Relaxed structures from a DFT study of an adatom of Zr on free-standing monolayer 2H-MoS2

They can include metastable forms and reference structures, such as a clean host or a free molecule. Learned potentials proposed many of the starting structures, and made any amorphous part.

A slab (Mo36S72Zr), relaxed in HSE06:
109
Lattice="18.902 0 0 -9.451 16.3696 0 0 0 19" pbc="T T F"
S 3.144 1.812 7.344
S 6.298 1.814 7.307
S 9.455 1.814 7.308
S 1.565 4.545 7.344
S 4.721 4.544 7.304
S 7.877 4.544 7.293
S 11.032 4.544 7.307
S -3.147 7.259 7.33
S -0.006 7.26 7.327
S 3.144 7.276 7.306
S 6.299 7.277 7.292
S 9.454 7.277 7.294
S 12.607 7.274 7.309
S -4.725 10.004 7.312
S -1.576 9.998 7.315
S 1.573 10.005 7.31
S 4.723 10.009 7.306
S 7.876 10.01 7.305
S 11.029 10.009 7.308
S -6.313 12.744 7.328
S -3.155 12.734 7.315
S 0.004 12.735 7.315
S 3.161 12.744 7.328
S 6.299 12.743 7.347
S 9.453 12.742 7.347
S -4.742 15.464 7.327
S -1.575 15.459 7.311
S 1.591 15.465 7.33
S -0.004 1.819 7.44
S 12.611 1.812 7.352
S -1.579 4.494 7.404
S 14.187 4.542 7.351
S -7.924 15.487 7.401
S 4.77 15.488 7.405
S 7.872 15.467 7.445
S 15.761 1.812 7.455
Mo 7.876 2.728 8.847
Mo 6.303 5.458 8.841
Mo 9.448 5.458 8.843
Mo 4.725 8.185 8.846
Mo 7.876 8.182 8.842
Mo 11.026 8.185 8.848
Mo 3.162 0.004 8.899
Mo 12.587 0.003 8.905
Mo 4.739 2.732 8.864
Mo 11.013 2.733 8.868
Mo 1.622 2.754 8.919
Mo 14.133 2.754 8.928
Mo 0.009 5.466 8.899
Mo 3.161 5.466 8.863
Mo 12.591 5.466 8.868
Mo 15.741 5.467 8.905
Mo -4.725 8.188 8.864
Mo -1.576 8.186 8.872
Mo 1.574 8.188 8.86
Mo -6.298 10.913 8.863
Mo -3.151 10.914 8.86
Mo -0.001 10.913 8.859
Mo 3.147 10.912 8.861
Mo 6.297 10.899 8.865
Mo 9.454 10.9 8.866
Mo -4.725 13.641 8.871
Mo -1.576 13.641 8.86
Mo 1.573 13.641 8.872
Mo 4.721 13.628 8.902
Mo 7.877 13.589 8.922
Mo 11.028 13.628 8.901
Mo -3.149 16.368 8.861
Mo -0.003 16.367 8.863
Mo 15.786 0.013 8.988
Mo 18.865 0.026 8.979
Mo 17.336 2.689 8.984
S 3.212 1.825 10.444
S 6.316 1.821 10.404
S 9.434 1.821 10.405
S 12.537 1.825 10.449
S 1.611 4.598 10.443
S 4.745 4.559 10.403
S 7.875 4.551 10.389
S 11.005 4.559 10.406
S 14.139 4.6 10.449
S -3.154 7.3 10.43
S 0.005 7.298 10.426
S 3.16 7.288 10.403
S 6.303 7.274 10.388
S 9.447 7.274 10.39
S 12.591 7.289 10.406
S -4.724 10.006 10.41
S -1.575 10.01 10.41
S 1.573 10.004 10.408
S 4.719 9.988 10.403
S 7.875 9.981 10.404
S 11.032 9.989 10.405
S -6.284 12.718 10.428
S -3.146 12.729 10.41
S -0.006 12.728 10.41
S 3.132 12.716 10.427
S 6.275 12.674 10.445
S 9.477 12.676 10.446
S -4.705 15.453 10.426
S -1.577 15.458 10.409
S 1.551 15.451 10.429
S -1.572 4.578 10.46
S -7.853 15.448 10.456
S 4.697 15.441 10.462
S 0.186 1.931 10.65
S 15.542 1.937 10.692
S 7.869 15.235 10.665
Zr 17.319 0.911 11.708

A slab (Mo36S72Zr, charge +2, net moment 2 μB), relaxed in rev-vdW-DF2:
109
Lattice="19.0201 0 0 -9.5101 16.4719 0 0 0 19" pbc="T T F"
S 0.004 1.824 7.121
S 3.173 1.827 7.109
S 6.34 1.831 7.097
S 9.509 1.831 7.097
S 12.676 1.827 7.109
S 15.845 1.824 7.121
S -1.586 4.567 7.106
S 1.588 4.572 7.101
S 4.758 4.574 7.098
S 7.924 4.575 7.097
S 11.091 4.574 7.098
S 14.261 4.572 7.101
S -3.173 7.32 7.098
S 0.002 7.32 7.098
S 3.174 7.32 7.101
S 6.344 7.32 7.109
S 9.505 7.32 7.11
S 12.675 7.32 7.101
S -4.764 10.071 7.106
S -1.586 10.069 7.098
S 1.592 10.071 7.106
S 4.762 10.066 7.121
S 7.925 10.062 7.126
S 11.087 10.066 7.122
S -6.344 12.819 7.122
S -3.172 12.816 7.101
S 0.001 12.816 7.101
S 3.173 12.819 7.121
S -7.922 15.559 7.126
S -4.757 15.562 7.11
S -1.586 15.561 7.098
S 1.586 15.562 7.109
S 4.751 15.559 7.126
S 6.338 12.811 7.154
S 9.511 12.811 7.154
S 7.924 15.559 7.154
Mo 0.022 0.007 8.709
Mo 3.178 0.005 8.692
Mo 6.343 0.005 8.671
Mo 9.506 0.005 8.671
Mo 12.67 0.006 8.691
Mo 15.826 0.007 8.709
Mo 1.593 2.75 8.68
Mo 4.76 2.747 8.671
Mo 7.925 2.746 8.666
Mo 11.089 2.747 8.671
Mo 14.256 2.75 8.68
Mo 17.435 2.743 8.685
Mo 0.002 5.49 8.669
Mo 3.173 5.489 8.669
Mo 6.341 5.486 8.671
Mo 9.508 5.486 8.671
Mo 12.676 5.489 8.669
Mo 15.847 5.49 8.669
Mo -1.586 8.236 8.665
Mo 1.587 8.235 8.669
Mo 4.755 8.227 8.68
Mo 7.924 8.226 8.691
Mo 11.094 8.227 8.68
Mo 14.262 8.235 8.669
Mo -3.171 10.984 8.669
Mo -0.001 10.984 8.669
Mo 3.172 10.983 8.685
Mo 6.345 10.958 8.709
Mo 9.504 10.958 8.709
Mo 12.677 10.983 8.686
Mo -7.908 13.743 8.71
Mo -4.748 13.732 8.68
Mo -1.586 13.731 8.669
Mo 1.577 13.732 8.68
Mo 4.737 13.743 8.709
Mo 7.925 13.727 8.711
S 3.184 1.844 10.249
S 6.345 1.834 10.239
S 9.504 1.834 10.239
S 12.665 1.844 10.249
S -1.586 4.584 10.242
S 1.589 4.585 10.241
S 4.757 4.574 10.239
S 7.924 4.57 10.239
S 11.092 4.574 10.239
S 14.26 4.585 10.241
S -3.169 7.322 10.235
S -0.002 7.322 10.235
S 3.164 7.313 10.241
S 6.335 7.302 10.249
S 9.514 7.302 10.249
S 12.685 7.313 10.241
S -4.749 10.063 10.242
S -1.586 10.065 10.235
S 1.578 10.062 10.242
S -3.161 12.811 10.241
S -0.01 12.811 10.241
S -4.736 15.562 10.249
S -1.586 15.56 10.239
S 1.565 15.562 10.249
S 0.014 1.857 10.258
S 15.835 1.857 10.258
S 4.738 10.041 10.258
S 7.924 10.037 10.276
S 11.11 10.041 10.258
S -6.311 12.811 10.258
S 3.139 12.811 10.258
S 6.304 12.791 10.278
S 9.545 12.791 10.278
S -7.9 15.572 10.276
S 4.728 15.572 10.276
S 7.924 15.598 10.278
Zr 7.924 13.726 11.903

A slab (Mo36S72Zr, charge +1, net moment 3 μB), relaxed in rev-vdW-DF2:
109
Lattice="19.0201 0 0 -9.5101 16.4719 0 0 0 19" pbc="T T F"
S 0.003 1.829 7.133
S 3.177 1.834 7.124
S 6.347 1.835 7.119
S 9.515 1.833 7.125
S 12.682 1.826 7.139
S 15.848 1.818 7.148
S -1.588 4.565 7.132
S 1.586 4.575 7.123
S 4.761 4.58 7.122
S 7.929 4.58 7.126
S 11.095 4.577 7.131
S 14.263 4.571 7.133
S -3.175 7.317 7.127
S -0.003 7.317 7.123
S 3.17 7.319 7.124
S 6.347 7.327 7.136
S 9.506 7.327 7.141
S 12.675 7.321 7.133
S -4.764 10.068 7.131
S -1.589 10.064 7.122
S 1.584 10.065 7.126
S 4.752 10.062 7.137
S 11.085 10.07 7.148
S -6.337 12.814 7.13
S -3.169 12.812 7.121
S -0.002 12.812 7.122
S 3.163 12.81 7.134
S -7.911 15.566 7.125
S -4.749 15.562 7.122
S -1.58 15.56 7.12
S 1.592 15.56 7.133
S 4.758 15.559 7.15
S 7.927 10.07 7.154
S 6.328 12.805 7.169
S 9.508 12.817 7.175
S 7.928 15.548 7.177
Mo 0.037 0.005 8.704
Mo 3.184 0.008 8.699
Mo 6.347 0.005 8.689
Mo 9.51 0.003 8.694
Mo 12.677 0 8.715
Mo 15.837 -0.001 8.734
Mo -1.583 2.739 8.707
Mo 1.593 2.75 8.695
Mo 4.763 2.75 8.69
Mo 7.928 2.748 8.692
Mo 11.094 2.747 8.7
Mo 14.262 2.747 8.708
Mo 0 5.488 8.693
Mo 3.171 5.489 8.691
Mo 6.342 5.491 8.696
Mo 9.51 5.49 8.701
Mo 12.679 5.49 8.7
Mo 15.849 5.488 8.698
Mo -1.588 8.234 8.691
Mo 1.581 8.232 8.691
Mo 4.749 8.228 8.701
Mo 7.924 8.235 8.718
Mo 11.096 8.233 8.709
Mo 14.263 8.235 8.698
Mo -6.342 10.986 8.706
Mo -3.171 10.983 8.692
Mo -0.005 10.98 8.69
Mo 3.163 10.977 8.703
Mo 6.324 10.962 8.726
Mo 9.508 10.973 8.736
Mo -4.746 13.731 8.693
Mo -1.586 13.729 8.689
Mo 1.575 13.726 8.698
Mo 4.727 13.726 8.721
Mo 7.905 13.71 8.723
Mo -7.899 13.755 8.701
S 0.018 1.842 10.271
S 3.184 1.841 10.262
S 6.345 1.833 10.259
S 9.507 1.831 10.264
S 12.672 1.837 10.275
S 15.843 1.847 10.282
S -1.583 4.577 10.266
S 1.588 4.579 10.262
S 4.757 4.575 10.26
S 7.924 4.573 10.265
S 11.094 4.575 10.269
S 14.264 4.582 10.271
S -3.169 7.321 10.264
S -0.003 7.319 10.26
S 3.161 7.312 10.263
S 6.332 7.311 10.273
S 9.513 7.312 10.277
S 12.686 7.317 10.271
S 4.728 10.04 10.28
S -4.751 10.067 10.265
S -1.588 10.064 10.259
S 1.573 10.06 10.263
S 7.917 10.057 10.296
S 11.109 10.052 10.283
S -6.318 12.82 10.269
S -3.165 12.813 10.26
S -0.012 12.809 10.261
S 3.133 12.803 10.277
S 9.558 12.812 10.321
S -7.895 15.572 10.279
S -4.738 15.563 10.261
S -1.585 15.558 10.258
S 1.571 15.556 10.27
S 4.739 15.555 10.293
S 7.945 15.585 10.315
S 6.239 12.758 10.353
Zr 7.866 13.68 11.881

A slab (Mo36S72Zr), relaxed in rev-vdW-DF2:
109
Lattice="19.0201 0 0 -9.5101 16.4719 0 0 0 19" pbc="T T F"
S 3.162 1.822 7.323
S 6.335 1.825 7.285
S 9.511 1.824 7.284
S 12.685 1.821 7.321
S 1.574 4.574 7.323
S 4.749 4.573 7.281
S 7.924 4.573 7.269
S 11.1 4.573 7.28
S 14.275 4.575 7.321
S -3.166 7.306 7.308
S -0.006 7.306 7.309
S 3.163 7.322 7.285
S 6.337 7.323 7.269
S 9.512 7.323 7.269
S 12.686 7.322 7.284
S -4.754 10.068 7.291
S -1.586 10.062 7.296
S 1.582 10.068 7.292
S 4.751 10.072 7.285
S 7.925 10.073 7.281
S 11.098 10.073 7.285
S -6.353 12.825 7.309
S -3.176 12.815 7.296
S 0.003 12.814 7.296
S 3.18 12.824 7.309
S 6.335 12.822 7.323
S 9.513 12.823 7.323
S -4.773 15.561 7.309
S -1.587 15.555 7.291
S 1.6 15.56 7.308
S -0.01 1.826 7.427
S 15.856 1.827 7.424
S -1.585 4.522 7.384
S -7.974 15.585 7.385
S 4.802 15.584 7.384
S 7.924 15.566 7.426
Mo 7.924 2.746 8.843
Mo 6.342 5.492 8.838
Mo 9.507 5.492 8.837
Mo 4.755 8.236 8.844
Mo 7.925 8.233 8.838
Mo 11.094 8.237 8.844
Mo 3.181 0.004 8.902
Mo 6.341 -0.002 8.862
Mo 9.507 -0.001 8.861
Mo 12.667 0.004 8.901
Mo 11.08 2.75 8.861
Mo 1.633 2.774 8.916
Mo 4.767 2.75 8.862
Mo 14.213 2.775 8.913
Mo 0.008 5.5 8.902
Mo 3.181 5.501 8.862
Mo 12.669 5.501 8.861
Mo 15.841 5.5 8.901
Mo -4.755 8.239 8.861
Mo -1.586 8.238 8.873
Mo 1.584 8.239 8.862
Mo -6.338 10.981 8.862
Mo -3.171 10.982 8.861
Mo -0.001 10.982 8.861
Mo 3.167 10.981 8.862
Mo 6.337 10.967 8.862
Mo 9.512 10.968 8.862
Mo -4.755 13.727 8.873
Mo -1.586 13.727 8.861
Mo 1.583 13.726 8.873
Mo 4.751 13.715 8.902
Mo 7.924 13.671 8.917
Mo 11.098 13.715 8.902
Mo 15.883 0.022 8.986
Mo 18.984 0.02 8.988
Mo 17.432 2.707 8.987
S 6.355 1.834 10.422
S 9.493 1.835 10.422
S 4.775 4.588 10.421
S 7.925 4.58 10.405
S 11.074 4.587 10.42
S -3.176 7.344 10.448
S 0.004 7.345 10.449
S 3.181 7.333 10.423
S 6.343 7.319 10.406
S 9.506 7.319 10.405
S 12.668 7.333 10.422
S 7.925 10.043 10.422
S -4.755 10.067 10.43
S -1.586 10.073 10.432
S 1.583 10.067 10.43
S 4.75 10.05 10.423
S 11.099 10.051 10.422
S -6.323 12.796 10.449
S -3.166 12.809 10.432
S -0.006 12.809 10.432
S 3.151 12.796 10.449
S -4.734 15.55 10.449
S -1.586 15.556 10.43
S 1.562 15.55 10.448
S 3.232 1.838 10.464
S 12.616 1.838 10.462
S -1.586 4.605 10.482
S 1.623 4.627 10.463
S 14.226 4.627 10.462
S 6.314 12.753 10.464
S 9.535 12.754 10.464
S -7.902 15.543 10.482
S 4.73 15.544 10.481
S 0.199 1.946 10.68
S 15.651 1.945 10.672
S 7.925 15.327 10.678
Zr 17.434 0.916 11.731

A slab (Mo36S72Zr, charge -1, net moment 1 μB), relaxed in rev-vdW-DF2:
109
Lattice="19.0201 0 0 -9.5101 16.4719 0 0 0 19" pbc="T T F"
S 3.157 1.82 7.333
S 6.336 1.818 7.29
S 9.515 1.818 7.29
S 12.694 1.82 7.332
S 1.57 4.569 7.334
S 4.748 4.572 7.282
S 7.926 4.57 7.269
S 11.104 4.571 7.281
S 14.283 4.569 7.333
S -3.159 7.3 7.324
S -0.008 7.3 7.325
S 3.158 7.324 7.291
S 6.336 7.324 7.269
S 9.516 7.324 7.269
S 12.694 7.324 7.29
S -4.749 10.069 7.305
S -1.584 10.06 7.313
S 1.58 10.07 7.305
S 4.747 10.077 7.29
S 7.926 10.076 7.281
S 11.104 10.077 7.29
S -6.352 12.831 7.323
S -3.174 12.815 7.313
S 0.006 12.815 7.313
S 3.184 12.831 7.324
S 6.338 12.829 7.333
S 9.513 12.829 7.332
S -4.777 15.56 7.324
S -1.584 15.551 7.305
S 1.609 15.56 7.324
S -0.012 1.824 7.437
S 15.863 1.824 7.435
S -1.583 4.502 7.415
S -7.987 15.595 7.413
S 4.819 15.595 7.413
S 7.926 15.57 7.433
Mo 7.926 2.744 8.845
Mo 6.344 5.493 8.836
Mo 9.508 5.493 8.836
Mo 4.755 8.237 8.846
Mo 7.926 8.234 8.836
Mo 11.097 8.237 8.845
Mo 3.183 0.009 8.918
Mo 12.669 0.009 8.918
Mo 1.635 2.773 8.93
Mo 4.77 2.751 8.866
Mo 11.082 2.751 8.865
Mo 14.217 2.773 8.928
Mo 0.014 5.497 8.919
Mo 3.182 5.5 8.866
Mo 12.67 5.5 8.865
Mo 15.839 5.496 8.918
Mo -4.751 8.239 8.873
Mo -1.584 8.236 8.89
Mo 1.583 8.24 8.873
Mo -6.335 10.983 8.872
Mo -3.168 10.982 8.877
Mo 0 10.982 8.877
Mo 3.167 10.983 8.873
Mo 6.338 10.968 8.865
Mo 9.514 10.968 8.865
Mo -4.754 13.727 8.889
Mo -1.584 13.726 8.877
Mo 1.586 13.727 8.889
Mo 4.757 13.714 8.918
Mo 7.926 13.671 8.928
Mo 11.095 13.714 8.917
Mo -3.168 16.468 8.873
Mo 0 16.468 8.873
Mo 15.922 0.041 9.011
Mo 18.95 0.039 9.011
Mo 17.435 2.664 9.014
S 6.357 1.837 10.426
S 9.494 1.837 10.426
S 4.78 4.59 10.423
S 7.926 4.582 10.404
S 11.073 4.59 10.423
S 3.185 7.332 10.427
S 6.346 7.319 10.404
S 9.506 7.319 10.404
S 12.667 7.332 10.426
S 4.753 10.049 10.427
S 7.926 10.04 10.423
S 11.099 10.049 10.426
S -4.755 10.067 10.442
S -1.584 10.072 10.448
S 1.586 10.067 10.443
S -3.165 12.809 10.448
S -0.004 12.809 10.448
S -1.584 15.557 10.442
S 3.239 1.845 10.474
S 12.613 1.845 10.473
S -1.584 4.584 10.493
S 1.633 4.627 10.474
S 14.22 4.626 10.473
S -3.175 7.341 10.464
S 0.007 7.342 10.465
S 6.319 12.747 10.473
S 9.533 12.747 10.473
S -6.325 12.797 10.463
S 3.157 12.797 10.464
S -7.918 15.553 10.491
S -4.734 15.552 10.464
S 1.566 15.552 10.464
S 4.749 15.554 10.491
S 0.241 1.969 10.761
S 15.614 1.967 10.754
S 7.926 15.287 10.751
Zr 17.438 0.918 11.731
